Relaxed structures: YOBr on Mo0.5W0.5Te2

In the stack, the two sheets are strained by up to about 3% to share a cell.

The stack (Br30Mo10O30Te40W10Y30), relaxed in r2SCAN+rVV10:
150
Lattice="12.1745 0 0 6.0873 17.915 0 0 0 26.9153" pbc="T T F"
Te 2.029 -0.001 7.003
Te 8.118 0 7.006
Te 5.078 1.791 7
Te 11.165 1.792 7.004
Te 2.03 3.583 7.005
Te 8.118 3.582 7.005
Te 5.077 5.375 6.999
Te 11.165 5.375 7.003
Te 8.118 7.166 7.003
Te 14.205 7.167 7.007
Te 5.076 8.958 7.002
Te 11.165 8.957 7.002
Te 8.117 10.749 7.004
Te 14.205 10.748 7.006
Te 5.076 12.54 7.003
Te 11.165 12.541 7.001
Te 8.117 14.332 7.005
Te 14.205 14.332 7.005
Te 11.165 16.124 7.002
Te 17.251 16.123 7.002
Mo 6.079 -0.001 8.798
Mo 12.164 0 8.798
W 3.041 1.79 8.794
W 9.13 1.792 8.802
Mo 6.078 3.582 8.793
Mo 12.165 3.584 8.802
W 3.042 5.375 8.797
W 9.13 5.374 8.797
Mo 6.077 7.167 8.793
Mo 12.165 7.166 8.802
W 9.129 8.959 8.794
W 15.217 8.957 8.803
Mo 6.078 10.748 8.799
Mo 12.165 10.75 8.797
W 9.13 12.541 8.796
W 15.215 12.539 8.799
Mo 6.077 14.33 8.798
Mo 12.166 14.334 8.797
W 9.129 16.122 8.797
W 15.216 16.125 8.8
Te 8.118 0.002 10.597
Te 5.072 1.791 10.586
Te 11.167 1.792 10.601
Te 2.036 3.58 10.591
Te 8.112 3.585 10.591
Te 5.082 5.373 10.584
Te 11.162 5.375 10.602
Te 8.116 7.169 10.58
Te 14.206 7.164 10.599
Te 5.081 8.955 10.598
Te 11.162 8.961 10.593
Te 14.203 10.748 10.596
Te 8.122 10.751 10.589
Te 5.075 12.537 10.597
Te 11.167 12.546 10.591
Te 8.115 14.33 10.592
Te 14.205 14.334 10.593
Te 11.163 16.124 10.596
Te 17.254 16.119 10.594
Te 8.117 17.91 10.585
Br 2.138 0.775 14.342
Br 5.795 1.963 14.343
Br 9.445 3.155 14.335
Br 13.09 4.352 14.335
Br 4.566 5.546 14.346
Br 8.225 6.734 14.347
Br 11.879 7.928 14.335
Br 3.352 9.128 14.331
Br 7 10.319 14.336
Br 10.655 11.51 14.336
Br 14.312 12.709 14.332
Br 5.79 13.91 14.332
Br 9.444 15.101 14.332
Br 13.093 16.291 14.331
Br 16.743 17.491 14.333
Y 8.224 0.768 15.989
Y 11.875 1.962 15.989
Y 3.353 3.156 15.991
Y 7.007 4.35 15.991
Y 10.659 5.544 15.989
Y 14.31 6.739 15.989
Y 5.788 7.934 15.99
Y 9.442 9.128 15.991
Y 13.094 10.321 15.989
Y 4.57 11.516 15.989
Y 8.223 12.711 15.99
Y 11.876 13.906 15.99
Y 15.528 15.099 15.989
Y 7.005 16.293 15.99
Y 10.659 17.487 15.99
O 0.31 0.17 17.132
O 6.397 0.169 17.118
O 3.963 1.364 17.131
O 10.051 1.364 17.117
O 1.528 2.559 17.119
O 7.616 2.558 17.134
O 5.179 3.753 17.117
O 11.267 3.753 17.132
O 2.744 4.948 17.133
O 8.832 4.947 17.119
O 6.397 6.142 17.132
O 12.484 6.142 17.118
O 3.962 7.337 17.118
O 10.05 7.337 17.133
O 7.614 8.531 17.117
O 13.702 8.531 17.132
O 5.179 9.725 17.133
O 11.267 9.724 17.118
O 8.832 10.919 17.132
O 14.919 10.919 17.118
O 6.397 12.114 17.117
O 12.484 12.113 17.132
O 10.05 13.308 17.117
O 16.137 13.308 17.132
O 7.615 14.502 17.132
O 13.702 14.502 17.117
O 11.267 15.696 17.133
O 17.354 15.697 17.118
O 8.832 16.89 17.117
O 14.92 16.89 17.132
Y 2.136 0.767 18.26
Y 5.789 1.962 18.26
Y 9.441 3.156 18.261
Y 13.093 4.35 18.261
Y 4.571 5.545 18.26
Y 8.223 6.739 18.26
Y 11.876 7.933 18.261
Y 3.353 9.127 18.261
Y 7.006 10.322 18.261
Y 10.658 11.516 18.261
Y 14.311 12.71 18.261
Y 5.788 13.905 18.261
Y 9.441 15.099 18.261
Y 13.093 16.294 18.261
Y 16.746 17.488 18.261
Br 8.223 0.767 19.916
Br 11.876 1.961 19.917
Br 3.354 3.156 19.917
Br 7.006 4.35 19.916
Br 10.659 5.545 19.917
Br 14.311 6.739 19.917
Br 5.789 7.933 19.916
Br 9.441 9.128 19.917
Br 13.093 10.321 19.916
Br 4.572 11.516 19.917
Br 8.224 12.711 19.917
Br 11.875 13.905 19.917
Br 15.528 15.1 19.916
Br 7.006 16.293 19.917
Br 10.657 17.487 19.916
